Relaxed structures from a DFT study of interstitial H at the coincidence interface of B20 CoSi(001) with Ru(0001)

They can include metastable forms and reference structures, such as a clean host or a free molecule. Learned potentials proposed many of the starting structures, and made any amorphous part.

A slab (Co60HRu60Si60, net moment 4.4 μB), relaxed in r2SCAN with the first 35 atoms held:
181
Lattice="8.7644 4.3822 0 -4.3822 8.7644 0 0 0 33.05" pbc="T T F"
Ru 1.381 4.234 12.715
Ru 6.152 5.039 12.69
Ru -1.704 7.624 12.703
Ru 2.967 8.652 12.695
Ru 4.85 10.353 12.693
Ru 2.334 11.246 12.71
Ru 2.068 1.656 12.791
Ru 4.05 3.344 12.825
Ru -1.215 5.095 12.826
Ru 0.808 6.862 12.789
Ru 5.459 7.745 12.759
Ru -0.606 2.473 12.948
Ru 0.221 9.456 12.897
Ru 3.491 5.972 13.019
Ru 4.301 12.973 13.023
Si -2.846 5.906 14.739
Co 2.367 3.61 14.833
Co 6.685 3.731 14.821
Si 1.518 5.778 14.766
Si 5.727 5.969 14.778
Co 2.265 7.986 14.801
Co -2.191 8.228 14.836
Si 1.44 10.272 14.757
Si 1.256 1.531 14.917
Co 6.71 8.083 14.86
Si 0.047 8.065 15.22
Si 0.102 3.701 15.255
Si 4.454 8.05 15.285
Si 4.497 3.641 15.475
Co 3.595 10.253 15.525
Si 4.423 12.406 15.517
Co -0.761 5.935 15.567
Co -0.76 10.262 15.617
Co 3.602 5.895 15.703
Co 7.911 5.92 15.659
Ru 3.56 1.848 6.515
Ru 0.938 2.722 6.538
Ru -1.685 3.59 6.514
Ru 5.608 3.609 6.527
Ru 2.986 4.475 6.525
Ru 0.352 5.346 6.526
Ru 7.66 5.352 6.518
Ru -2.261 6.231 6.516
Ru 5.024 6.222 6.523
Ru 2.401 7.101 6.514
Ru -0.224 7.974 6.512
Ru -2.86 8.87 6.523
Ru 4.44 8.851 6.514
Ru 1.824 9.736 6.506
Ru 3.861 11.489 6.497
Ru 0.265 9.476 8.542
Ru 4.936 10.357 8.539
Ru 2.021 1.57 8.588
Ru -0.616 2.453 8.569
Ru 4.048 3.336 8.559
Ru 1.441 4.206 8.585
Ru -1.198 5.064 8.564
Ru 6.12 5.086 8.575
Ru 3.471 5.956 8.578
Ru 0.857 6.834 8.563
Ru -1.781 7.71 8.556
Ru 5.536 7.702 8.555
Ru 2.885 8.577 8.551
Ru 2.316 11.214 8.555
Ru 4.367 12.985 8.56
Ru 5.598 3.591 10.648
Ru -0.217 8.007 10.644
Ru 4.456 8.858 10.617
Ru 3.861 11.544 10.65
Ru 3.6 1.861 10.687
Ru 0.913 2.722 10.715
Ru -1.683 3.592 10.719
Ru 3.012 4.502 10.732
Ru 0.328 5.379 10.673
Ru 7.723 5.372 10.716
Ru -2.267 6.214 10.656
Ru 5.007 6.242 10.69
Ru 2.413 7.102 10.719
Ru -2.85 8.847 10.721
Ru 1.802 9.728 10.663
Co 1.347 4.912 16.892
Co 5.728 4.955 16.925
Si -2.146 7.191 16.928
Co 1.348 9.297 16.874
Co 5.713 9.343 16.877
Si 2.245 11.55 16.94
Si 2.248 2.777 16.978
Si 2.22 7.156 16.966
Si 6.598 7.202 16.971
Co -3.052 9.342 16.971
Si -0.789 4.979 17.712
Si -0.777 9.35 17.741
Si 3.592 9.357 17.72
Co 0.102 2.741 17.843
Co 4.497 2.717 17.817
Si 3.604 4.976 17.787
Si 7.959 4.99 17.771
Co 0.094 7.103 17.827
Co 4.486 7.124 17.849
Co 4.467 11.488 17.806
Co 2.277 3.665 19.1
Co 6.655 3.655 19.088
Co -2.094 8.037 19.09
Co 2.27 8.049 19.083
Co 6.656 8.063 19.088
Si 1.407 10.175 19.144
Si 5.786 10.189 19.134
Si 1.405 1.422 19.166
Si 1.403 5.797 19.151
Si 5.786 5.805 19.162
Si 0.029 3.618 19.968
Si 4.421 3.608 19.963
Co -0.844 5.854 20.006
Co 3.542 5.854 20.024
Co 7.921 5.851 20.021
Si 0.037 7.994 19.967
Si 4.411 8.003 19.966
Co -0.834 10.238 20.021
Co 3.545 10.235 20.011
Si 4.42 12.372 19.954
Si 2.221 2.793 21.344
Co 1.352 4.938 21.299
Co 5.728 4.921 21.301
Si -2.152 7.172 21.339
Si 2.224 7.179 21.346
Si 6.609 7.175 21.341
Co -3.033 9.305 21.292
Co 1.355 9.317 21.298
Co 5.735 9.313 21.292
Si 2.228 11.553 21.338
Si -0.784 9.363 22.149
Co 4.47 2.746 22.234
Co 0.08 2.752 22.209
Si -0.784 4.987 22.156
Si 3.595 4.993 22.162
Si 7.981 4.987 22.156
Co 0.083 7.129 22.216
Co 4.473 7.136 22.213
Si 3.596 9.369 22.159
Co 4.474 11.514 22.214
Si 1.39 1.434 23.547
Co 2.298 3.67 23.485
Co 6.668 3.678 23.475
Co -2.096 8.064 23.478
Co 2.287 8.051 23.497
Co 6.663 8.058 23.484
Si 1.394 5.814 23.564
Si 5.774 5.809 23.561
Si 1.403 10.188 23.561
Si 5.777 10.199 23.562
Si 0.025 3.607 24.373
Si 4.415 3.615 24.384
Co -0.865 5.839 24.388
Co 3.533 5.845 24.391
Co 7.908 5.841 24.383
Si 0.021 7.984 24.38
Si 4.409 7.995 24.372
Co -0.861 10.232 24.371
Co 3.534 10.233 24.382
Si 4.415 12.37 24.376
Co -2.99 9.298 25.633
Co 1.379 4.898 25.654
Co 5.779 4.906 25.662
Co 1.381 9.288 25.663
Co 5.768 9.28 25.655
Si 2.257 2.757 25.94
Si 2.249 7.139 25.931
Si 6.64 7.136 25.933
Si 2.258 11.519 25.93
Si -2.153 7.132 26.006
Co 0.061 2.68 26.509
Co 4.45 2.697 26.504
Si 3.621 4.897 26.538
Si 8.024 4.869 26.539
Co 0.051 7.079 26.503
Co 4.441 7.083 26.512
Si -0.767 9.292 26.542
Co 4.43 11.435 26.514
Si -0.755 4.905 26.552
Si 3.625 9.312 26.551
H 4.73 11.696 27.938

A slab (Co60Ru60Si60, net moment 3.8 μB), relaxed in r2SCAN with the first 35 atoms held:
180
Lattice="8.7644 4.3822 0 -4.3822 8.7644 0 0 0 33.05" pbc="T T F"
Ru 1.381 4.234 12.715
Ru 6.152 5.039 12.69
Ru -1.704 7.624 12.703
Ru 2.967 8.652 12.695
Ru 4.85 10.353 12.693
Ru 2.334 11.246 12.71
Ru 2.068 1.656 12.791
Ru 4.05 3.344 12.825
Ru -1.215 5.095 12.826
Ru 0.808 6.862 12.789
Ru 5.459 7.745 12.759
Ru -0.606 2.473 12.948
Ru 0.221 9.456 12.897
Ru 3.491 5.972 13.019
Ru 4.301 12.973 13.023
Si -2.846 5.906 14.739
Co 2.367 3.61 14.833
Co 6.685 3.731 14.821
Si 1.518 5.778 14.766
Si 5.727 5.969 14.778
Co 2.265 7.986 14.801
Co -2.191 8.228 14.836
Si 1.44 10.272 14.757
Si 1.256 1.531 14.917
Co 6.71 8.083 14.86
Si 0.047 8.065 15.22
Si 0.102 3.701 15.255
Si 4.454 8.05 15.285
Si 4.497 3.641 15.475
Co 3.595 10.253 15.525
Si 4.423 12.406 15.517
Co -0.761 5.935 15.567
Co -0.76 10.262 15.617
Co 3.602 5.895 15.703
Co 7.911 5.92 15.659
Ru 3.559 1.848 6.515
Ru 0.938 2.722 6.538
Ru -1.685 3.59 6.514
Ru 5.608 3.61 6.528
Ru 2.986 4.475 6.525
Ru 0.352 5.346 6.525
Ru 7.659 5.352 6.518
Ru -2.261 6.231 6.516
Ru 5.024 6.222 6.523
Ru 2.401 7.102 6.514
Ru -0.224 7.974 6.512
Ru -2.86 8.869 6.523
Ru 4.44 8.851 6.514
Ru 1.824 9.736 6.506
Ru 3.861 11.489 6.497
Ru 0.264 9.476 8.542
Ru 4.936 10.357 8.539
Ru 2.021 1.57 8.588
Ru -0.616 2.453 8.57
Ru 4.048 3.336 8.559
Ru 1.441 4.206 8.585
Ru -1.198 5.064 8.564
Ru 6.119 5.086 8.576
Ru 3.47 5.956 8.577
Ru 0.857 6.834 8.563
Ru -1.781 7.71 8.556
Ru 5.536 7.702 8.555
Ru 2.885 8.577 8.551
Ru 2.316 11.214 8.555
Ru 4.366 12.985 8.56
Ru 5.598 3.591 10.648
Ru -0.217 8.008 10.644
Ru 4.456 8.858 10.617
Ru 3.861 11.544 10.65
Ru 3.6 1.861 10.687
Ru 0.913 2.722 10.715
Ru -1.683 3.592 10.719
Ru 3.012 4.503 10.731
Ru 0.328 5.379 10.673
Ru 7.723 5.372 10.716
Ru -2.267 6.214 10.656
Ru 5.006 6.242 10.69
Ru 2.413 7.102 10.719
Ru -2.85 8.847 10.721
Ru 1.802 9.728 10.663
Co 1.347 4.912 16.892
Co 5.728 4.954 16.925
Si -2.145 7.191 16.929
Co 1.35 9.297 16.874
Co 5.714 9.343 16.877
Si 2.246 11.55 16.941
Si 2.248 2.776 16.978
Si 2.22 7.156 16.966
Si 6.598 7.201 16.971
Co -3.052 9.342 16.971
Si -0.788 4.98 17.712
Si -0.777 9.349 17.741
Si 3.593 9.356 17.72
Co 0.102 2.74 17.844
Co 4.497 2.717 17.818
Si 3.605 4.975 17.787
Si 7.959 4.989 17.772
Co 0.094 7.103 17.825
Co 4.486 7.123 17.849
Co 4.468 11.488 17.806
Co 2.277 3.663 19.101
Co 6.656 3.655 19.089
Si 1.402 5.796 19.15
Co -2.095 8.037 19.091
Co 2.271 8.048 19.083
Co 6.657 8.062 19.088
Si 1.408 10.175 19.144
Si 5.787 10.189 19.134
Si 1.406 1.421 19.168
Si 5.787 5.804 19.162
Si 0.03 3.616 19.969
Si 4.423 3.606 19.964
Co 7.921 5.85 20.022
Co -0.843 5.853 20.006
Co 3.543 5.853 20.023
Si 0.037 7.994 19.965
Si 4.412 8.002 19.965
Co -0.833 10.236 20.02
Co 3.546 10.234 20.009
Si 4.421 12.372 19.955
Si 2.222 2.791 21.344
Co 1.354 4.936 21.297
Co 5.731 4.92 21.302
Si -2.152 7.171 21.34
Si 2.224 7.176 21.342
Si 6.61 7.174 21.341
Co -3.031 9.305 21.295
Co 1.355 9.317 21.297
Co 5.737 9.312 21.292
Si 2.231 11.552 21.341
Si -0.785 9.361 22.15
Co 0.08 2.748 22.211
Co 4.47 2.744 22.232
Si -0.783 4.985 22.152
Si 3.596 4.99 22.159
Si 7.981 4.983 22.157
Co 0.084 7.128 22.214
Co 4.473 7.135 22.211
Si 3.598 9.368 22.152
Co 4.473 11.513 22.212
Co 2.299 3.668 23.484
Co 6.668 3.674 23.486
Co -2.097 8.061 23.487
Co 2.289 8.053 23.49
Co 6.667 8.058 23.484
Si 1.39 1.433 23.555
Si 1.397 5.812 23.558
Si 5.776 5.81 23.557
Si 1.404 10.189 23.559
Si 5.778 10.195 23.557
Si 0.03 3.61 24.371
Si 4.413 3.612 24.382
Co -0.857 5.836 24.382
Co 3.534 5.842 24.382
Co 7.91 5.845 24.384
Si 0.031 7.986 24.373
Si 4.41 7.994 24.371
Co -0.861 10.228 24.376
Co 3.534 10.227 24.38
Si 4.41 12.378 24.372
Co 1.388 4.903 25.653
Co 5.77 4.911 25.657
Co -2.994 9.288 25.654
Co 1.386 9.289 25.655
Co 5.763 9.286 25.655
Si 2.262 2.759 25.936
Si -2.121 7.137 25.936
Si 2.259 7.141 25.92
Si 6.645 7.142 25.946
Si 2.26 11.523 25.93
Co 0.07 2.704 26.501
Co 4.451 2.696 26.504
Si 3.62 4.899 26.534
Si 8.006 4.918 26.545
Co 0.067 7.081 26.497
Co 4.446 7.082 26.5
Si -0.754 9.29 26.546
Si 3.62 9.301 26.541
Co 4.45 11.471 26.495
Si -0.754 4.913 26.55
